Relaxed structures from a DFT study of an O vacancy holding one H in amorphous In-Ga-Zn oxide (In:Ga:Zn = 1:3:2)

They can include metastable forms and reference structures, such as a clean host or a free molecule. Learned potentials proposed many of the starting structures, and made any amorphous part.

A periodic cell (Ga36HIn12O95Zn24, charge +1), relaxed in r2SCAN:
168
Lattice="12.8947 0 0 0 12.8947 0 0 0 12.8947" pbc="T T T"
O 11.602 0.193 0.147
O 6.602 10.098 0.082
O 9.338 10.698 0.098
Ga 10.61 4.47 0.23
O 9.64 2.888 0.279
O 11.173 8.404 0.306
O 6.268 6.927 0.444
O 6.279 12.736 0.52
O 3.247 7.394 0.626
Zn 3.453 3.185 0.734
O 7.028 2.924 0.784
O 12.184 3.725 0.942
Ga 0.684 4.92 0.86
In 5.079 8.535 0.972
O 4.067 10.379 1.09
O 0.862 9.702 1.244
Zn 2.23 11.184 1.219
Ga 7.639 11.448 1.272
Ga 6.14 1.401 1.433
In 6.699 5.013 1.373
O 8.921 0.045 1.528
O 10.258 5.726 1.532
Ga 10.041 9.619 1.523
O 0.292 6.593 1.552
O 2.219 4.373 1.67
Ga 11.462 7.105 1.698
Zn 1.796 7.926 1.728
Ga 10.711 12.575 1.706
O 0.849 1.546 1.953
O 4.476 2.005 2.033
Zn 8.826 2.006 2.022
O 11.241 10.884 2.162
O 8.379 9.841 2.319
O 5.095 4.666 2.745
Zn 4.603 11.436 2.79
O 2.869 12.252 2.767
In 12.146 2.576 2.865
O 10.933 8.374 2.902
O 6.475 11.434 2.939
Zn 2.439 1.205 2.965
O 7.13 1.546 3.02
O 7.888 5.416 3.03
O 4.938 7.852 3
O 11.208 0.622 3.211
Ga 9.658 5.018 3.191
O 10.003 3.172 3.288
In 12.688 9.812 3.259
Ga 1.921 4.351 3.471
Ga 4.695 3.037 3.59
Ga 4.504 6.181 3.606
O 1.456 8.56 3.566
O 0.116 4.344 3.718
O 2.855 2.879 4.044
O 2.706 5.935 3.983
Ga 7.655 10.347 3.954
O 0.664 11.547 4.114
O 10.796 5.933 4.315
Ga 12.438 0.063 4.482
Ga 7.341 0.474 4.462
O 8.539 11.951 4.463
Zn 4.534 8.869 4.565
O 3.988 10.705 4.614
O 0.13 1.746 4.704
Zn 7.218 5.733 4.823
Ga 1.821 7.354 4.869
Ga 2.376 11.591 4.877
In 10.455 7.888 5.023
O 5.486 2.511 5.106
O 8.959 9.471 5.196
O 11.638 9.678 5.178
Zn 9.509 2.887 5.346
Ga 12.253 5.047 5.29
O 5.349 5.982 5.256
O 6.397 9.507 5.376
O 2.696 0.402 5.527
In 10.052 11.203 5.616
O 8.285 4.385 5.738
O 0.406 6.627 5.735
O 6.085 12.689 5.737
O 8.147 1.543 5.821
O 8.337 7.011 5.762
O 3.355 7.9 5.792
Zn 5.246 11.004 6.091
O 11.764 12.26 6.095
In 1.426 2.164 6.214
O 10.871 4.024 6.21
Zn 6.868 3.219 6.25
Ga 7.727 8.592 6.335
In 4.428 1.192 6.374
Zn 12.818 10.411 6.504
O 1.801 10.606 6.497
O 0.473 4.097 6.616
Ga 4.327 6.59 6.691
Zn 9.471 5.593 6.821
O 10.799 7.137 6.967
O 3.177 2.682 7.088
Zn 1.145 5.753 7.426
In 7.397 0.247 7.45
O 9.291 11.882 7.484
Ga 11.822 3.196 7.629
O 3.1 5.546 7.557
O 0.044 1.655 7.748
Zn 11.313 0.266 7.78
O 4.345 10.761 7.803
O 10.365 1.939 8.021
O 6.347 3.848 7.978
O 5.523 7.084 8.009
Ga 2.637 10.038 8.024
O 5.456 1.04 8.124
O 8.301 8.924 8.086
O 12.412 9.542 8.236
Ga 11.887 7.724 8.308
Ga 3.173 3.926 8.387
Zn 6.756 5.589 8.58
O 6.917 11.349 8.628
O 2.959 8.382 8.7
Ga 8.638 10.686 8.705
O 8.698 5.949 8.752
O 0.393 6.695 8.897
O 7.738 1.429 9.073
O 11.653 4.322 9.063
Ga 5.518 10.371 9.114
Ga 6.141 2.427 9.168
Ga 8.956 7.699 9.36
O 12.051 12.34 9.398
O 1.736 3.604 9.487
Ga 4.508 7.596 9.535
Zn 0.366 1.078 9.592
Ga 9.404 1.863 9.562
O 1.807 10.73 9.631
Ga 12.82 10.693 9.633
O 4.341 3.339 9.732
O 10.728 7.675 9.768
O 2.222 0.611 9.893
Zn 10.041 4.966 9.872
Zn 1.679 7.627 10.023
O 5.397 9.056 10.27
O 6.016 5.922 10.444
O 9.228 10.46 10.352
Zn 2.801 2.316 10.592
O 9.246 3.378 10.595
In 0.15 4.286 10.592
O 3.338 6.633 10.592
Ga 2.54 12.005 10.834
O 9.814 0.702 10.915
O 6.484 2.995 10.985
Ga 5.219 4.343 11.03
O 8.176 7.879 11.027
O 12.675 2.185 11.231
H 4.189 11.648 11.162
Zn 11.606 7.25 11.423
O 12.164 10.511 11.356
O 0.499 8.024 11.508
In 10.495 11.76 11.471
O 11.229 5.328 11.601
Ga 7.156 6.586 11.765
Zn 8.085 9.683 11.782
Ga 8.025 3.288 12.03
Zn 10.9 1.805 12.062
O 1.379 5.202 12.073
Ga 3.07 6.039 12.301
O 2.641 2.001 12.428
O 8.01 5.114 12.513
O 1.689 12.047 12.456
O 4.353 4.665 12.598
Ga 12.813 9.361 12.609
Zn 5.131 11.379 12.633
In 0.812 1.065 12.846

A periodic cell (Ga36HIn12O95Zn24, charge +1), relaxed in HSE06:
168
Lattice="12.8947 0 0 0 12.8947 0 0 0 12.8947" pbc="T T T"
O 6.596 10.075 0.105
O 9.328 10.691 0.114
O 11.603 0.178 0.157
Ga 10.622 4.474 0.232
O 9.659 2.896 0.266
O 11.165 8.419 0.311
O 6.262 6.917 0.456
O 6.304 12.732 0.521
O 3.246 7.397 0.612
Zn 3.451 3.168 0.736
O 7.068 2.923 0.798
O 12.19 3.739 0.947
Ga 0.689 4.928 0.85
In 5.072 8.523 0.984
O 4.067 10.373 1.101
O 0.847 9.708 1.236
Zn 2.23 11.183 1.227
Ga 7.642 11.443 1.288
Ga 6.167 1.399 1.429
In 6.727 5.016 1.388
O 8.934 0.04 1.538
O 10.271 5.731 1.53
O 0.283 6.594 1.536
Ga 10.043 9.626 1.541
O 2.209 4.367 1.663
Ga 11.461 7.118 1.686
Zn 1.781 7.931 1.702
Ga 10.72 12.577 1.72
O 0.834 1.547 1.926
O 4.52 2.02 2.003
Zn 8.831 2.011 2.014
O 11.242 10.887 2.18
O 8.387 9.848 2.336
O 5.124 4.669 2.748
Zn 4.591 11.427 2.803
O 2.852 12.252 2.794
In 12.159 2.575 2.851
O 10.94 8.373 2.903
O 6.471 11.423 2.94
O 7.144 1.532 3.023
O 7.913 5.427 3.026
O 4.933 7.844 3.001
Zn 2.33 1.182 3.073
O 11.223 0.637 3.216
Ga 9.678 5.025 3.187
O 10.019 3.182 3.284
In 12.687 9.806 3.263
Ga 1.925 4.341 3.46
Ga 4.707 3.025 3.563
Ga 4.509 6.172 3.605
O 1.434 8.542 3.553
O 0.123 4.315 3.731
O 2.877 2.883 4.02
O 2.712 5.923 3.963
Ga 7.653 10.356 3.961
O 0.66 11.527 4.132
O 10.799 5.937 4.323
Ga 12.44 0.05 4.477
Ga 7.348 0.481 4.474
O 8.535 11.952 4.479
O 0.261 1.689 4.634
Zn 4.549 8.855 4.579
O 3.985 10.69 4.622
Zn 7.228 5.751 4.814
Ga 1.823 7.338 4.845
Ga 2.381 11.588 4.881
In 10.458 7.895 5.018
O 5.483 2.522 5.097
O 8.965 9.475 5.197
O 11.628 9.686 5.173
Zn 9.497 2.906 5.339
Ga 12.255 5.039 5.288
O 5.353 5.988 5.253
O 6.409 9.514 5.386
O 2.716 0.397 5.533
In 10.041 11.202 5.625
O 8.278 4.396 5.734
O 0.419 6.603 5.714
O 6.087 12.698 5.739
O 8.146 1.546 5.833
O 8.34 7.027 5.76
O 3.352 7.872 5.775
Zn 5.245 11.014 6.089
O 11.736 12.278 6.077
In 1.415 2.157 6.237
O 10.872 4.024 6.215
Zn 6.865 3.225 6.253
Ga 7.744 8.606 6.339
In 4.433 1.214 6.361
Zn 12.81 10.422 6.498
O 1.792 10.618 6.501
O 0.463 4.084 6.619
Ga 4.319 6.573 6.687
Zn 9.466 5.61 6.813
O 10.801 7.157 6.953
O 3.163 2.672 7.09
In 7.392 0.251 7.449
Zn 1.139 5.755 7.417
O 3.095 5.526 7.548
O 9.279 11.871 7.484
Ga 11.814 3.204 7.64
O 0.03 1.66 7.737
Zn 11.302 0.271 7.777
O 4.327 10.788 7.803
O 10.364 1.946 8.044
O 6.389 3.839 7.998
O 5.496 7.064 8.021
Ga 2.624 10.064 8.027
O 5.467 1.063 8.1
O 8.303 8.927 8.093
O 12.389 9.568 8.233
Ga 11.872 7.752 8.3
Ga 3.168 3.916 8.389
Zn 6.754 5.588 8.604
O 6.905 11.349 8.606
O 2.946 8.406 8.685
Ga 8.621 10.691 8.712
O 8.707 5.953 8.755
O 0.386 6.735 8.86
O 7.733 1.391 9.095
O 11.675 4.315 9.084
Ga 5.495 10.405 9.11
Ga 6.156 2.422 9.175
Ga 8.949 7.697 9.367
O 12.069 12.35 9.371
O 1.743 3.596 9.497
Ga 4.481 7.63 9.515
Zn 0.379 1.064 9.58
Ga 9.393 1.847 9.573
O 1.791 10.732 9.636
Ga 12.804 10.705 9.633
O 4.352 3.336 9.721
O 10.72 7.7 9.762
O 2.231 0.598 9.89
Zn 10.047 4.947 9.874
Zn 1.665 7.634 10.012
O 5.379 9.079 10.245
O 9.189 10.49 10.366
O 6.027 5.897 10.463
Zn 2.824 2.297 10.583
O 9.226 3.37 10.587
In 0.159 4.242 10.613
O 3.334 6.668 10.588
Ga 2.539 11.997 10.833
O 9.838 0.69 10.913
O 6.48 2.977 11.001
Ga 5.221 4.327 11.032
O 8.159 7.871 11.027
H 4.191 11.633 11.142
O 12.686 2.168 11.24
Zn 11.613 7.244 11.403
O 12.144 10.532 11.355
O 0.482 8.053 11.497
In 10.464 11.752 11.502
O 11.234 5.324 11.602
Ga 7.146 6.58 11.777
Zn 8.073 9.672 11.795
Ga 8.028 3.295 12.034
Zn 10.91 1.785 12.074
O 1.368 5.216 12.061
Ga 3.071 6.043 12.284
O 2.633 2.003 12.416
O 8.005 5.115 12.524
O 1.703 12.051 12.458
O 4.323 4.657 12.57
Ga 12.793 9.376 12.603
Zn 5.143 11.372 12.656
In 0.828 1.057 12.839

A periodic cell (Ga36HIn12O95Zn24, net moment 1 μB), relaxed in r2SCAN:
168
Lattice="12.8947 0 0 0 12.8947 0 0 0 12.8947" pbc="T T T"
O 6.7 10.248 0.126
O 9.407 10.724 0.117
O 11.557 0.234 0.159
O 9.615 2.95 0.203
Ga 10.641 4.481 0.231
O 11.194 8.413 0.314
O 3.139 7.316 0.547
O 6.286 12.798 0.569
Zn 3.403 3.186 0.743
O 6.377 6.99 0.68
In 4.952 8.472 0.703
O 7.061 2.964 0.79
Ga 0.666 4.905 0.925
O 12.166 3.712 0.993
O 4.113 10.359 1.111
Zn 2.279 11.189 1.216
O 0.898 9.677 1.26
Ga 7.689 11.519 1.266
Ga 6.106 1.483 1.413
In 6.74 5.062 1.389
O 10.243 5.756 1.499
O 8.948 0.09 1.624
O 0.273 6.582 1.594
Ga 10.071 9.666 1.557
O 2.211 4.377 1.721
Ga 11.455 7.129 1.701
Ga 10.744 12.598 1.748
Zn 1.821 7.878 1.769
O 0.844 1.547 1.986
O 4.466 2.087 2.035
Zn 8.774 2.078 1.976
O 11.294 10.909 2.222
O 8.425 10.017 2.392
O 2.991 12.342 2.604
O 5.149 4.712 2.828
Zn 4.644 11.452 2.826
Zn 2.483 1.216 2.94
In 12.165 2.56 2.925
O 10.913 8.397 2.901
O 7.078 1.641 3.005
O 4.743 7.91 2.955
O 7.926 5.384 3.074
O 6.534 11.658 3.119
O 10.026 3.185 3.232
Ga 9.698 5.04 3.163
O 11.284 0.578 3.282
In 12.78 9.823 3.267
Ga 1.948 4.341 3.528
Ga 4.708 3.075 3.621
Ga 4.531 6.242 3.649
O 1.491 8.517 3.594
O 0.139 4.332 3.749
Ga 7.687 10.399 4.04
O 2.867 2.853 4.073
O 2.745 5.901 4.077
O 0.838 11.519 4.17
Ga 7.208 0.394 4.304
O 10.849 5.928 4.286
Ga 12.583 0.035 4.504
Zn 4.489 8.926 4.541
O 4.062 10.787 4.712
O 0.186 1.742 4.753
Zn 7.228 5.748 4.844
O 8.494 11.971 4.777
Ga 1.865 7.337 4.924
In 10.489 7.864 5.02
O 5.433 2.562 5.174
Zn 9.525 2.956 5.242
O 9.036 9.47 5.209
O 11.752 9.619 5.184
Ga 2.437 11.532 5.176
Ga 12.277 5.041 5.314
O 5.395 6.135 5.314
O 6.451 9.521 5.364
O 8.178 1.618 5.596
In 10.21 11.142 5.59
O 2.697 0.385 5.679
O 8.39 7.034 5.734
O 8.287 4.412 5.794
O 0.426 6.614 5.756
O 6.081 12.828 5.795
O 3.36 7.957 5.867
O 11.902 12.212 6.107
Zn 6.9 3.194 6.224
O 10.883 4.003 6.187
Zn 5.425 11.017 6.238
In 1.454 2.16 6.293
Ga 7.772 8.602 6.343
In 4.457 1.193 6.468
Zn 12.887 10.325 6.577
O 0.469 4.079 6.655
O 1.863 10.509 6.678
Zn 9.466 5.612 6.849
Ga 4.366 6.687 6.795
O 10.839 7.095 6.957
In 7.91 0.225 7.098
O 3.21 2.692 7.159
Zn 1.156 5.734 7.445
O 3.115 5.555 7.532
O 9.579 11.785 7.533
Ga 11.779 3.154 7.623
Zn 11.345 0.19 7.809
O 0.015 1.632 7.785
O 4.327 11.101 7.867
O 10.306 1.857 7.981
O 6.329 3.696 7.987
O 6.967 11.409 8.03
O 8.343 8.903 8.092
O 5.542 7.064 8.165
Ga 2.823 10.113 8.227
Ga 11.867 7.707 8.332
O 12.344 9.535 8.283
Ga 3.189 3.976 8.441
O 5.144 0.875 8.462
Zn 6.733 5.467 8.599
O 8.666 5.932 8.733
Ga 8.55 10.686 8.651
O 7.684 1.288 8.861
O 0.42 6.729 8.888
O 3.197 8.499 8.985
Ga 5.471 12.015 9.041
O 11.613 4.284 9.056
Ga 6.115 2.309 9.203
Ga 8.903 7.664 9.402
Ga 9.301 1.828 9.513
O 1.714 3.587 9.48
O 12.033 12.33 9.487
Zn 0.336 1.076 9.638
O 1.774 10.718 9.727
Ga 12.801 10.668 9.675
O 4.321 3.295 9.766
Ga 4.603 7.46 9.826
O 10.695 7.626 9.774
O 2.175 0.575 9.947
Zn 10.008 4.961 9.874
Zn 1.728 7.628 10.023
O 9.044 10.619 10.346
O 5.996 5.742 10.416
O 9.101 3.38 10.47
O 3.213 6.358 10.474
Zn 2.783 2.288 10.588
In 0.127 4.273 10.582
O 9.744 0.724 10.902
Ga 2.462 11.996 10.945
O 6.449 2.807 11.019
Ga 5.231 4.222 11.089
O 8.172 7.886 11.06
O 12.631 2.192 11.245
Zn 11.595 7.26 11.432
O 5.382 8.152 11.358
O 12.096 10.46 11.373
H 4.045 11.644 11.355
In 10.473 11.778 11.435
O 0.499 8.026 11.492
O 11.21 5.319 11.581
Ga 6.827 6.814 11.764
Zn 8.068 9.701 11.791
Zn 10.849 1.815 12.037
Ga 7.985 3.375 11.992
O 1.306 5.123 12.114
Ga 3.002 5.95 12.237
O 2.594 1.994 12.436
O 7.811 5.179 12.41
O 1.532 12.026 12.515
O 4.334 4.632 12.618
Ga 12.836 9.354 12.623
Zn 5.168 11.416 12.675
In 0.761 1.082 12.881

A periodic cell (Ga36HIn12O95Zn24, net moment 1 μB), relaxed in HSE06:
168
Lattice="12.8947 0 0 0 12.8947 0 0 0 12.8947" pbc="T T T"
O 6.742 10.287 0.112
O 9.45 10.717 0.117
O 11.568 0.224 0.168
O 9.615 2.955 0.204
Ga 10.642 4.479 0.239
O 11.194 8.413 0.315
O 3.117 7.298 0.545
O 6.281 12.811 0.585
Zn 3.402 3.184 0.744
O 6.355 6.987 0.68
In 4.913 8.439 0.705
O 7.068 2.974 0.803
Ga 0.659 4.898 0.925
O 12.16 3.709 1.002
O 4.134 10.342 1.092
Zn 2.295 11.174 1.206
O 0.887 9.676 1.253
Ga 7.686 11.531 1.273
Ga 6.117 1.493 1.425
In 6.756 5.076 1.399
O 10.248 5.751 1.505
O 8.959 0.084 1.615
O 0.253 6.568 1.588
Ga 10.079 9.672 1.567
O 2.197 4.369 1.721
Ga 11.445 7.133 1.692
Ga 10.75 12.588 1.748
Zn 1.785 7.868 1.754
O 0.845 1.551 1.978
O 4.481 2.098 2.035
Zn 8.781 2.076 1.98
O 11.299 10.908 2.243
O 8.43 10.022 2.386
O 2.996 12.332 2.599
O 5.166 4.714 2.834
Zn 4.646 11.438 2.822
Zn 2.475 1.203 2.942
In 12.175 2.552 2.924
O 10.914 8.394 2.898
O 7.095 1.628 3.013
O 4.731 7.898 2.962
O 7.94 5.399 3.067
O 6.538 11.655 3.12
O 10.034 3.189 3.242
Ga 9.706 5.04 3.168
O 11.3 0.583 3.269
In 12.783 9.826 3.272
Ga 1.943 4.329 3.524
Ga 4.709 3.079 3.619
O 1.464 8.5 3.589
Ga 4.524 6.233 3.654
O 0.137 4.31 3.76
Ga 7.694 10.405 4.031
O 2.876 2.852 4.058
O 2.741 5.887 4.068
O 0.839 11.513 4.185
Ga 7.222 0.391 4.316
O 10.842 5.929 4.299
Ga 12.58 0.028 4.499
Zn 4.494 8.911 4.556
O 0.215 1.722 4.74
O 4.058 10.774 4.711
Zn 7.233 5.768 4.836
O 8.509 11.969 4.757
Ga 1.859 7.321 4.909
In 10.496 7.872 5.011
O 5.431 2.564 5.173
Zn 9.518 2.965 5.249
O 9.046 9.472 5.202
O 11.746 9.629 5.175
Ga 2.442 11.531 5.184
Ga 12.273 5.031 5.314
O 5.39 6.135 5.314
O 6.467 9.531 5.364
O 8.181 1.609 5.619
In 10.199 11.142 5.598
O 2.708 0.379 5.689
O 0.428 6.592 5.74
O 8.387 7.048 5.732
O 8.279 4.42 5.78
O 6.087 12.832 5.799
O 3.351 7.93 5.858
O 11.88 12.218 6.093
Zn 6.899 3.199 6.226
O 10.878 4.012 6.205
Zn 5.423 11.024 6.229
In 1.44 2.149 6.302
Ga 7.788 8.617 6.339
In 4.456 1.203 6.458
Zn 12.886 10.335 6.567
O 0.46 4.067 6.658
O 1.865 10.513 6.681
Zn 9.462 5.628 6.837
Ga 4.355 6.667 6.796
O 10.831 7.127 6.946
In 7.889 0.232 7.118
O 3.191 2.678 7.156
Zn 1.149 5.734 7.437
O 3.108 5.532 7.529
O 9.556 11.792 7.522
Ga 11.78 3.164 7.636
Zn 11.34 0.2 7.804
O 0.011 1.639 7.784
O 4.33 11.106 7.865
O 10.316 1.869 8.008
O 6.35 3.699 7.996
O 8.339 8.911 8.093
O 6.967 11.421 8.05
O 5.515 7.051 8.175
Ga 2.825 10.126 8.23
Ga 11.855 7.736 8.321
O 12.326 9.562 8.275
O 5.164 0.89 8.436
Ga 3.176 3.958 8.441
Zn 6.733 5.473 8.614
O 8.674 5.936 8.735
Ga 8.548 10.692 8.655
O 0.421 6.781 8.843
O 7.69 1.289 8.876
O 3.201 8.522 8.994
Ga 5.463 12.031 9.034
O 11.632 4.283 9.078
Ga 6.125 2.317 9.205
Ga 8.902 7.666 9.401
Ga 9.304 1.822 9.531
O 1.717 3.583 9.499
O 12.043 12.335 9.468
Zn 0.348 1.062 9.631
O 1.769 10.727 9.719
Ga 12.799 10.678 9.667
O 4.324 3.295 9.757
Ga 4.588 7.472 9.83
O 10.691 7.638 9.767
Zn 10.011 4.946 9.879
O 2.187 0.57 9.95
Zn 1.719 7.635 10.01
O 9.061 10.628 10.34
O 5.994 5.745 10.427
O 9.098 3.372 10.484
O 3.201 6.376 10.476
Zn 2.795 2.278 10.594
In 0.124 4.222 10.608
O 9.764 0.71 10.903
Ga 2.464 11.991 10.942
O 6.447 2.82 11.022
O 8.155 7.89 11.049
Ga 5.225 4.227 11.082
O 12.636 2.171 11.259
H 4.05 11.634 11.325
Zn 11.603 7.246 11.416
O 5.365 8.15 11.368
O 12.11 10.479 11.369
In 10.477 11.77 11.443
O 0.49 8.035 11.486
O 11.212 5.31 11.59
Ga 6.815 6.825 11.767
Zn 8.1 9.707 11.793
Ga 7.979 3.386 12.001
Zn 10.847 1.796 12.058
O 1.285 5.12 12.113
Ga 2.982 5.941 12.226
O 2.583 1.998 12.44
O 7.796 5.185 12.421
O 1.554 12.035 12.517
O 4.303 4.625 12.592
Ga 12.823 9.354 12.617
Zn 5.195 11.413 12.667
In 0.77 1.073 12.886

A periodic cell (Ga36HIn12O95Zn24, charge -1), relaxed in r2SCAN:
168
Lattice="12.8947 0 0 0 12.8947 0 0 0 12.8947" pbc="T T T"
In 0.843 0.975 0.005
O 11.672 0.176 0.204
Ga 10.684 4.454 0.226
O 9.517 10.726 0.205
O 9.688 2.895 0.272
O 11.222 8.353 0.32
O 6.254 6.927 0.501
Zn 3.423 3.155 0.69
O 3.148 7.145 0.712
Ga 0.751 4.885 0.79
O 7.09 3.01 0.89
O 12.239 3.696 0.942
In 4.837 8.285 1.15
Zn 2.355 11.075 1.225
Ga 7.915 11.318 1.239
Ga 6.048 1.393 1.261
O 0.85 9.633 1.278
O 4.051 10.112 1.365
O 8.943 0.047 1.542
In 6.785 5.045 1.491
O 10.272 5.698 1.527
O 0.299 6.508 1.541
Ga 10.122 9.528 1.533
O 2.21 4.3 1.675
Ga 11.496 7.057 1.7
Ga 10.743 12.508 1.71
Zn 1.748 7.844 1.791
O 0.913 1.51 2.008
O 4.435 2.058 2.019
Zn 8.741 2.017 2.054
O 8.37 9.638 2.224
O 11.201 10.836 2.333
O 5.127 4.705 2.774
Zn 4.699 11.285 2.815
O 6.591 11.411 2.833
O 2.972 12.185 2.811
O 7.013 1.441 2.912
In 12.175 2.516 2.895
O 10.98 8.296 2.925
Zn 2.53 1.161 2.986
O 11.263 0.58 3.201
Ga 9.734 4.965 3.174
O 7.951 5.326 3.187
O 4.954 7.777 3.171
O 9.995 3.13 3.279
In 12.738 9.756 3.298
Ga 1.916 4.28 3.475
Ga 4.73 3.049 3.563
O 1.468 8.458 3.641
O 0.113 4.279 3.762
Ga 4.507 6.123 3.781
Ga 7.664 10.169 3.885
O 2.695 5.853 4.019
O 2.891 2.856 4.078
O 0.713 11.517 4.082
Ga 7.386 0.267 4.237
O 10.837 5.867 4.322
O 8.588 11.735 4.331
Ga 12.481 0.021 4.486
Zn 4.531 8.837 4.743
O 4.107 10.703 4.748
O 0.127 1.709 4.787
Ga 2.454 11.569 4.822
Zn 7.244 5.503 4.984
Ga 1.863 7.26 4.976
O 5.52 2.618 5.1
In 10.511 7.785 5.069
O 8.994 9.305 5.151
O 11.682 9.577 5.201
Ga 12.245 4.979 5.335
Zn 9.345 2.896 5.414
O 5.407 5.926 5.367
O 6.451 9.459 5.369
O 2.697 0.395 5.481
O 8.463 1.24 5.492
In 10.092 11.083 5.528
O 6.119 12.711 5.601
O 0.395 6.551 5.787
O 8.345 6.865 5.835
O 3.42 7.732 5.875
O 11.776 12.188 6.071
In 4.485 1.157 6.207
O 10.766 4.007 6.236
O 8.04 4.171 6.21
In 1.421 2.105 6.327
Ga 7.738 8.484 6.328
Zn 5.427 11.012 6.296
O 1.79 10.619 6.445
Zn 12.827 10.376 6.522
Zn 6.329 3.419 6.693
O 0.387 4.011 6.678
Ga 4.424 6.402 6.903
Zn 9.404 5.515 6.963
O 10.8 7.008 7.014
In 7.636 0.403 7.194
O 3.209 2.508 7.194
O 9.383 11.823 7.397
Zn 1.081 5.656 7.53
Ga 11.724 3.129 7.639
O 2.973 5.521 7.591
Zn 11.157 0.188 7.725
O 5.904 1.659 7.703
O 12.842 1.589 7.805
O 5.345 4.629 7.825
O 4.194 11.299 7.902
O 8.365 8.903 8.043
Ga 2.613 10.348 8.047
O 6.791 11.379 8.042
O 10.244 1.9 8.067
O 5.545 7.357 8.11
O 12.175 9.535 8.196
Ga 3.551 3.905 8.345
Ga 11.826 7.692 8.348
Ga 8.451 10.723 8.542
Zn 6.649 5.741 8.702
O 3.004 8.697 8.713
O 8.616 5.951 8.847
O 0.409 6.776 8.951
O 11.677 4.291 9.071
O 7.803 0.987 9.182
Ga 5.389 11.31 9.329
Ga 8.883 7.726 9.417
O 11.77 12.304 9.435
O 2.021 3.72 9.522
Ga 4.593 8.175 9.503
O 1.513 10.778 9.54
Zn 0.188 0.944 9.647
Ga 6.057 1.587 9.616
Ga 12.581 10.659 9.604
Ga 9.341 1.803 9.659
O 4.5 2.892 9.79
O 10.661 7.622 9.831
Zn 10.073 4.966 9.916
O 2.016 0.504 10.001
Zn 1.757 7.788 9.97
O 5.62 9.634 10.123
O 8.854 10.605 10.279
O 5.49 12.844 10.381
Zn 2.76 2.189 10.529
O 9.14 3.408 10.532
In 0.275 4.199 10.515
O 6.117 5.603 10.57
O 3.545 7.113 10.693
Ga 2.414 11.85 10.863
Ga 5.312 4.015 11.035
O 7.888 7.944 10.972
H 3.782 11.128 10.971
O 9.761 0.747 11.094
O 12.68 2.174 11.231
O 6.59 2.67 11.156
Zn 7.335 9.832 11.315
O 11.988 10.451 11.346
Zn 11.73 7.207 11.403
In 10.301 11.702 11.414
O 0.544 8.11 11.478
O 11.283 5.307 11.595
Ga 7.129 6.515 11.809
O 1.408 5.24 11.992
Ga 8.092 3.303 12.111
Ga 3.137 6.037 12.134
Zn 10.979 1.766 12.159
Zn 5.916 12.72 12.308
O 2.604 1.952 12.405
O 4.285 4.567 12.441
O 1.605 11.912 12.536
O 8.096 5.149 12.595
Ga 12.809 9.404 12.609
O 6.769 11.024 12.699
